Relaxed point defects in Be2GaCuTe4 (I-4)

Each is one defect in a periodic cell, named by the atoms that it adds and removes. Nearby atoms may have rearranged, and its site needn't be the most stable one. Unless it was free, the lattice is the bulk crystal's, which may come from another functional.

Ga in place of one Cu atom (Be12Cu5Ga7Te24, charge +1, atomic moments summing to 0.6 μB), relaxed in r2SCAN+rVV10:
48
Lattice="2.9082 -8.7245 -5.7949 2.9082 8.7245 -5.7949 8.7245 -2.9082 5.7949" pbc="T T T"
Be 5.798 -2.875 -8.652
Be 5.792 2.912 -8.707
Te 4.321 -4.241 -7.291
Te 7.327 -1.581 -7.286
Te 4.28 1.599 -7.32
Ga 5.733 -0.036 -5.869
Be 8.673 -2.884 -5.783
Ga 11.629 0.001 -5.786
Ga 5.768 -5.733 -5.721
Te 4.204 4.384 -4.362
Te 4.234 -7.306 -4.297
Te 7.402 -4.312 -4.278
Te 13.226 -4.318 -4.294
Te 4.212 -1.521 -4.298
Te 10.056 -1.502 -4.317
Te 7.466 1.422 -4.331
Be 2.873 -0.025 -2.959
Cu 5.82 -8.711 -2.892
Be 8.714 -5.825 -2.886
Cu 5.814 -2.897 -2.887
Cu 11.615 -2.926 -2.908
Ga 5.826 2.91 -2.893
Be 8.771 -0.049 -2.844
Te 10.198 -10.308 -1.477
Te 7.231 -7.151 -1.476
Te 4.389 -4.488 -1.498
Te 10.202 -4.482 -1.496
Te 1.424 -1.33 -1.495
Te 7.243 -1.341 -1.475
Te 10.296 1.283 -1.515
Te 4.315 1.307 -1.427
Te 7.265 4.563 -1.437
Be 5.832 -5.777 -0.016
Be 11.611 -5.822 -0.019
Ga 2.979 -2.85 -0.041
Ga 8.73 -2.926 0.002
Be 11.615 -0.061 -0.031
Be 0.004 -0.002 0
Be 5.867 -0.01 0.021
Ga 8.786 2.823 0.008
Te 10.303 -7.233 1.471
Te 7.149 -4.401 1.501
Te 4.499 -1.385 1.492
Te 10.284 -1.416 1.487
Te 7.133 1.406 1.525
Be 5.836 -2.88 2.848
Cu 8.748 -5.816 2.884
Cu 8.717 -0.012 2.912

Ga in place of one Be atom (Be11Cu6Ga7Te24, charge +1), loosely relaxed in r2SCAN+rVV10:
48
Lattice="2.9082 -8.7245 -5.7949 2.9082 8.7245 -5.7949 8.7245 -2.9082 5.7949" pbc="T T T"
Be 5.83 -2.935 -8.669
Cu 8.754 -0.022 -8.653
Be 5.792 2.935 -8.66
Te 4.336 -4.258 -7.272
Te 7.295 -1.571 -7.284
Te 4.333 1.57 -7.282
Ga 5.871 -5.787 -5.806
Be 8.729 -2.898 -5.806
Ga 5.826 0.009 -5.791
Ga 11.599 0.027 -5.757
Ga 5.833 5.776 -5.758
Te 7.41 -4.303 -4.297
Te 4.25 -1.487 -4.319
Te 10.05 -1.485 -4.298
Te 7.393 1.499 -4.306
Te 4.225 4.319 -4.3
Te 4.326 -7.233 -4.213
Te 13.111 -4.395 -4.221
Be 8.723 -5.811 -2.907
Cu 5.816 -2.899 -2.899
Cu 11.597 -2.883 -2.864
Be 2.932 0.022 -2.946
Be 8.71 0.002 -2.906
Cu 5.816 2.911 -2.898
Cu 11.606 2.878 -2.931
Be 8.688 5.787 -2.938
Te 10.132 -10.214 -1.579
Te 1.492 -1.421 -1.584
Te 7.245 -7.141 -1.483
Te 4.4 -4.472 -1.486
Te 10.191 -4.48 -1.48
Te 7.243 -1.339 -1.491
Te 4.391 1.334 -1.5
Te 10.202 1.332 -1.497
Te 7.236 4.483 -1.49
Be 5.811 -5.819 -0.009
Be 11.633 -5.81 -0.013
Ga 8.717 -2.904 0.007
Be 5.808 -0.013 -0.025
Be 11.625 -0.003 -0.015
Ga 8.684 2.868 -0.033
Te 10.312 -7.238 1.482
Te 7.142 -4.398 1.486
Te 4.474 -1.417 1.482
Te 10.296 -1.413 1.483
Te 7.124 1.413 1.478
Cu 8.743 0.032 2.865
Ga 8.725 -2.912 5.788

Be in place of one Cu atom (Be33Cu15Ga16Te64, charge +1), relaxed in r2SCAN+rVV10:
128
Lattice="0 -11.6327 -11.5898 -11.6327 0 -11.5898 11.6327 0 -11.5898" pbc="T T T"
Be 0 -11.63 -34.76
Te -1.5 -10.052 -30.478
Be -2.906 -8.75 -28.961
Te -4.252 -10.149 -27.487
Te 1.52 -10.118 -27.451
Te -1.516 -7.327 -27.451
Be -2.904 -11.623 -26.1
Be 0.002 -8.721 -26.073
Be 2.904 -11.628 -26.041
Be -2.9 -5.816 -26.043
Te -7.231 -10.298 -24.671
Te 4.419 -10.305 -24.674
Te -1.389 -10.245 -24.696
Te 1.393 -7.2 -24.695
Te -4.413 -7.139 -24.674
Te -1.414 -4.472 -24.666
Be -5.815 -11.628 -23.175
Be 0.028 -11.63 -23.171
Ga 2.932 -8.771 -23.167
Ga -2.928 -8.674 -23.166
Be -0.026 -5.814 -23.171
Be 5.818 -5.818 -23.174
Te -10.293 -10.205 -21.69
Te -4.468 -10.204 -21.693
Te 1.335 -10.21 -21.671
Te 7.155 -10.203 -21.687
Te -7.15 -7.243 -21.689
Te -1.333 -7.233 -21.671
Te 4.471 -7.24 -21.693
Te -4.482 -4.386 -21.683
Te 1.339 -4.397 -21.698
Te -1.332 -1.426 -21.687
Cu -8.72 -11.63 -20.293
Cu -2.903 -11.63 -20.286
Be -5.818 -8.719 -20.273
Be 0.001 -8.721 -20.261
Be 5.822 -8.725 -20.274
Cu -2.914 -5.808 -20.281
Cu 2.907 -5.814 -20.285
Be -5.814 -2.905 -20.273
Be -0.002 -2.909 -20.276
Te -7.318 -10.06 -18.861
Te -1.493 -10.055 -18.87
Te 4.325 -10.051 -18.873
Te -10.128 -7.394 -18.891
Te -4.321 -7.392 -18.872
Te 1.496 -7.388 -18.87
Te 7.322 -7.385 -18.863
Te -7.309 -4.236 -18.875
Te -1.492 -4.239 -18.871
Te 4.323 -4.236 -18.874
Te -4.319 -1.575 -18.874
Te 1.5 -1.564 -18.868
Ga -5.805 -11.631 -17.388
Ga 0.004 -11.629 -17.388
Be -8.722 -8.696 -17.371
Be -2.906 -8.721 -17.37
Be 2.908 -8.724 -17.37
Ga -5.808 -5.805 -17.401
Ga -0.002 -5.817 -17.386
Ga 5.808 -5.817 -17.388
Be -8.713 -2.896 -17.376
Be -2.916 -2.915 -17.375
Be 2.907 -2.908 -17.366
Be 8.729 -2.905 -17.368
Ga -0.042 -0.018 -17.412
Te -4.238 -10.151 -15.889
Te 1.574 -10.149 -15.891
Te -7.377 -7.294 -15.896
Te -1.572 -7.297 -15.889
Te 4.24 -7.295 -15.888
Te 7.405 -4.351 -15.891
Te -10.053 -4.32 -15.888
Te -4.244 -4.336 -15.887
Te 1.575 -4.337 -15.89
Te -7.384 -1.476 -15.887
Te -1.574 -1.492 -15.886
Te 4.231 -1.461 -15.889
Be -2.903 -11.629 -14.478
Be 2.909 -11.628 -14.483
Cu -5.806 -8.722 -14.495
Cu 0.002 -8.723 -14.494
Cu 5.811 -8.723 -14.495
Be -8.724 -5.822 -14.51
Be -2.905 -5.817 -14.481
Be 2.907 -5.815 -14.477
Cu -5.813 -2.906 -14.487
Cu 0.005 -2.914 -14.491
Cu 5.819 -2.907 -14.5
Te -1.41 -10.298 -13.081
Te -4.398 -7.148 -13.079
Te 1.415 -7.148 -13.08
Te -7.246 -4.494 -13.081
Te -1.41 -4.487 -13.081
Te 4.401 -4.479 -13.083
Te -10.218 -1.326 -13.082
Te -4.382 -1.318 -13.081
Te 1.421 -1.34 -13.075
Te 7.236 -1.333 -13.082
Ga -2.904 -8.727 -11.6
Ga 2.907 -8.72 -11.601
Be 0.004 -5.817 -11.579
Be 5.808 -5.804 -11.574
Ga -8.728 -2.898 -11.603
Ga -2.902 -2.915 -11.602
Ga 2.919 -2.914 -11.585
Ga 8.717 -2.9 -11.586
Be 5.828 -0.009 -11.572
Te -1.334 -7.243 -10.099
Te -4.481 -4.388 -10.099
Te 1.335 -4.387 -10.096
Te -7.147 -1.426 -10.1
Te -1.336 -1.416 -10.108
Te 4.485 -1.425 -10.093
Be 0.003 -8.724 -8.7
Cu -2.906 -5.817 -8.703
Cu 2.917 -5.808 -8.705
Be -5.815 -2.907 -8.688
Be 0.006 -2.902 -8.686
Cu 2.918 -0.001 -8.691
Cu 8.722 -0.005 -8.706
Te -1.494 -4.249 -7.277
Te -4.32 -1.577 -7.286
Te 1.496 -1.572 -7.282
Ga 0.049 -5.797 -5.824
Ga 5.811 -0.007 -5.811
Te -1.573 -1.476 -4.301
Cu 0 -2.898 -2.904

One Cu vacancy (Be32Cu15Ga16Te64, charge -1), relaxed in r2SCAN+rVV10:
127
Lattice="0 -11.6327 -11.5898 -11.6327 0 -11.5898 11.6327 0 -11.5898" pbc="T T T"
Be 0.001 -8.724 -31.852
Te -1.488 -10.062 -30.457
Ga 0.045 -11.597 -28.945
Be 2.874 -8.758 -28.934
Be -2.874 -8.692 -28.934
Ga -0.046 -5.854 -28.947
Te -4.232 -10.151 -27.479
Te 1.498 -10.078 -27.415
Te -1.499 -7.372 -27.416
Be 2.882 -11.594 -26.113
Be -2.882 -5.855 -26.114
Be -2.874 -11.614 -26.041
Be 2.875 -5.835 -26.042
Te -7.229 -10.302 -24.672
Te 4.39 -10.296 -24.671
Te -1.35 -10.244 -24.743
Te -4.388 -7.153 -24.669
Te 1.354 -7.208 -24.742
Te -1.411 -4.497 -24.682
Be -0.036 -11.603 -23.201
Be 5.808 -11.625 -23.176
Ga -2.868 -8.772 -23.23
Ga 2.87 -8.681 -23.23
Be -5.807 -5.825 -23.176
Be 0.036 -5.849 -23.204
Be 5.809 -5.814 -23.17
Be 0 -0.001 -23.168
Te -10.3 -10.204 -21.684
Te -4.478 -10.202 -21.696
Te 1.338 -10.201 -21.702
Te 7.15 -10.205 -21.688
Te -7.15 -7.244 -21.688
Te -1.336 -7.249 -21.703
Te 4.479 -7.249 -21.697
Te -4.48 -4.388 -21.691
Te 1.331 -4.394 -21.695
Te -1.337 -1.43 -21.69
Cu 2.904 -11.627 -20.3
Cu 8.731 -11.627 -20.287
Be -5.816 -8.731 -20.278
Be 0.001 -8.725 -20.295
Be 5.818 -8.718 -20.278
Cu -2.901 -5.823 -20.301
Cu 2.91 -5.816 -20.299
Be -5.815 -2.908 -20.279
Be 0.006 -2.908 -20.28
Be 5.816 -2.908 -20.279
Te -7.316 -10.053 -18.871
Te -1.493 -10.055 -18.883
Te 4.325 -10.058 -18.879
Te -10.142 -7.387 -18.868
Te -4.323 -7.391 -18.88
Te 1.495 -7.394 -18.884
Te 7.318 -7.397 -18.871
Te -7.308 -4.24 -18.877
Te -1.493 -4.242 -18.88
Te 4.324 -4.242 -18.878
Te -4.322 -1.575 -18.877
Te 1.492 -1.574 -18.874
Ga 5.825 -11.624 -17.385
Be -2.91 -8.726 -17.38
Be 2.91 -8.724 -17.379
Ga -5.824 -5.825 -17.385
Ga 0.005 -5.817 -17.399
Ga 5.827 -5.815 -17.399
Be -8.732 -2.915 -17.373
Be -2.9 -2.902 -17.373
Be 2.911 -2.904 -17.38
Be 8.72 -2.914 -17.38
Te -4.247 -10.152 -15.899
Te 1.573 -10.154 -15.896
Te -7.399 -7.297 -15.889
Te -1.574 -7.295 -15.896
Te 4.247 -7.297 -15.897
Te -10.064 -4.346 -15.901
Te -4.241 -4.334 -15.896
Te 1.575 -4.335 -15.895
Te 7.395 -4.342 -15.892
Te -7.39 -1.482 -15.896
Te -1.568 -1.472 -15.9
Te 4.237 -1.475 -15.892
Cu -5.822 -8.724 -14.496
Cu 0.001 -8.724 -14.497
Cu 5.824 -8.724 -14.495
Be -2.907 -5.813 -14.481
Be 2.912 -5.816 -14.485
Cu -5.815 -2.908 -14.491
Cu 0.001 -2.902 -14.498
Cu 5.817 -2.908 -14.505
Be -8.724 -0.003 -14.482
Be 8.721 0.001 -14.486
Te -1.416 -10.3 -13.082
Te -4.402 -7.146 -13.082
Te 1.417 -7.148 -13.081
Te -7.234 -4.487 -13.086
Te -1.413 -4.481 -13.08
Te 4.406 -4.485 -13.082
Te -10.219 -1.335 -13.08
Te -4.397 -1.33 -13.085
Te 1.414 -1.32 -13.089
Te 7.229 -1.332 -13.081
Ga -2.91 -8.72 -11.595
Ga 2.909 -8.729 -11.595
Be -0.001 -5.816 -11.578
Ga -8.723 -2.918 -11.597
Ga -2.911 -2.899 -11.596
Ga 2.9 -2.9 -11.612
Ga 8.735 -2.919 -11.614
Be -5.811 -0.003 -11.58
Te -1.333 -7.244 -10.094
Te -4.482 -4.388 -10.1
Te 1.337 -4.387 -10.099
Te -7.152 -1.429 -10.101
Te -1.33 -1.424 -10.103
Te 4.482 -1.429 -10.101
Cu -2.909 -5.815 -8.698
Cu 2.905 -5.821 -8.696
Be -0.005 -2.909 -8.688
Cu -8.722 -0.001 -8.699
Cu -2.909 -0.001 -8.708
Te -1.491 -4.243 -7.283
Te -4.324 -1.576 -7.289
Te 1.494 -1.575 -7.29
Ga -5.827 -0.003 -5.81
Ga -0.005 -0.001 -5.809
Te -1.576 -1.481 -4.306
Cu 0.001 -2.914 -2.91

Cu in place of one Be atom (Be31Cu17Ga16Te64, charge -1), relaxed in r2SCAN+rVV10:
128
Lattice="0 -11.6327 -11.5898 -11.6327 0 -11.5898 11.6327 0 -11.5898" pbc="T T T"
Te -1.491 -10.055 -30.476
Be -2.904 -8.729 -28.971
Be 2.907 -8.724 -28.968
Te -4.246 -10.153 -27.489
Te 1.57 -10.155 -27.487
Te -1.576 -7.295 -27.486
Cu -0.001 -8.724 -26.089
Be -2.909 -5.814 -26.07
Te -7.242 -10.299 -24.663
Te -1.418 -10.301 -24.672
Te 4.404 -10.303 -24.672
Te -4.404 -7.151 -24.674
Te 1.413 -7.146 -24.674
Te -1.424 -4.479 -24.674
Ga -2.913 -8.723 -23.185
Ga 2.909 -8.722 -23.196
Be -5.82 -5.82 -23.171
Be -0.003 -5.805 -23.176
Be 5.815 -5.818 -23.174
Ga -8.738 -8.734 -23.146
Ga -2.898 -2.906 -23.147
Te -4.485 -10.206 -21.687
Te 1.334 -10.203 -21.691
Te 7.157 -10.201 -21.697
Te -7.137 -7.236 -21.691
Te -1.337 -7.24 -21.692
Te 4.479 -7.244 -21.691
Te -4.502 -4.403 -21.693
Te 1.335 -4.378 -21.704
Te -10.269 -10.174 -21.639
Te -1.371 -1.466 -21.639
Be -11.61 -8.716 -20.28
Be -5.818 -8.721 -20.276
Be -0.003 -8.722 -20.279
Be 5.821 -8.729 -20.29
Cu -2.917 -5.816 -20.293
Cu 2.898 -5.811 -20.304
Be -5.817 -2.914 -20.279
Be -0.026 -2.923 -20.282
Te -7.307 -10.056 -18.874
Te -1.493 -10.058 -18.877
Te 4.329 -10.058 -18.879
Te -10.139 -7.385 -18.873
Te -4.324 -7.395 -18.874
Te 1.492 -7.391 -18.877
Te 7.312 -7.394 -18.883
Te -1.496 -4.252 -18.872
Te -7.311 -4.239 -18.874
Te 4.319 -4.243 -18.882
Te -4.327 -1.579 -18.877
Te 1.489 -1.585 -18.887
Ga -5.821 -11.622 -17.398
Be -2.912 -8.727 -17.374
Be 2.904 -8.733 -17.378
Ga -11.62 -5.82 -17.393
Ga -5.818 -5.817 -17.393
Ga -0.016 -5.819 -17.393
Ga 5.814 -5.82 -17.398
Be -8.725 -2.908 -17.374
Be -2.909 -2.911 -17.38
Be 2.9 -2.91 -17.38
Be 8.724 -2.906 -17.378
Ga -5.815 -0.016 -17.398
Ga -0.001 -0.004 -17.41
Te -4.255 -10.155 -15.902
Te 1.577 -10.158 -15.89
Te -7.393 -7.298 -15.896
Te -1.578 -7.295 -15.897
Te 4.241 -7.301 -15.895
Te -10.06 -4.34 -15.898
Te -4.242 -4.335 -15.897
Te 1.572 -4.344 -15.896
Te 7.385 -4.337 -15.896
Te -7.382 -1.481 -15.901
Te -1.574 -1.48 -15.896
Te 4.242 -1.483 -15.899
Be -2.923 -11.612 -14.484
Cu -5.816 -8.721 -14.497
Cu -0.003 -8.717 -14.511
Cu 5.809 -8.734 -14.491
Be -8.719 -5.813 -14.484
Be -2.915 -5.819 -14.484
Be 2.903 -5.824 -14.479
Cu -5.817 -2.912 -14.497
Cu 0 -2.911 -14.499
Cu 5.818 -2.905 -14.492
Be -8.716 -0.024 -14.483
Be -2.912 -0.002 -14.486
Be 2.91 0 -14.486
Te -1.452 -10.268 -13.137
Te 1.421 -7.159 -13.08
Te -4.418 -7.133 -13.081
Te -7.216 -4.502 -13.082
Te -1.414 -4.489 -13.085
Te 4.4 -4.488 -13.085
Te -10.183 -1.37 -13.137
Te -4.406 -1.332 -13.081
Te 1.416 -1.335 -13.082
Te 7.239 -1.34 -13.074
Ga -2.905 -8.738 -11.648
Be 0 -5.832 -11.585
Ga -8.73 -2.9 -11.647
Ga -2.912 -2.914 -11.607
Ga 2.91 -2.914 -11.596
Be -5.83 -0.001 -11.58
Be -0.002 -0.002 -11.582
Be 5.827 -0.003 -11.582
Cu 11.629 -0.006 -11.593
Te -1.338 -7.26 -10.114
Te -4.482 -4.392 -10.1
Te 1.334 -4.394 -10.1
Te -7.16 -1.435 -10.106
Te -1.338 -1.432 -10.102
Te 4.481 -1.429 -10.099
Cu -2.899 -5.825 -8.714
Cu 2.914 -5.818 -8.702
Be -5.823 -2.907 -8.699
Be -0.001 -2.913 -8.688
Cu -8.714 0 -8.692
Cu -2.911 -0.002 -8.701
Cu 2.909 0 -8.701
Cu 8.712 -0.002 -8.694
Te -1.494 -4.247 -7.285
Te -4.331 -1.578 -7.29
Te 1.49 -1.576 -7.288
Ga -0.003 -0.002 -5.793
Te -1.582 -1.479 -4.301
Cu -0.001 -2.921 -2.922
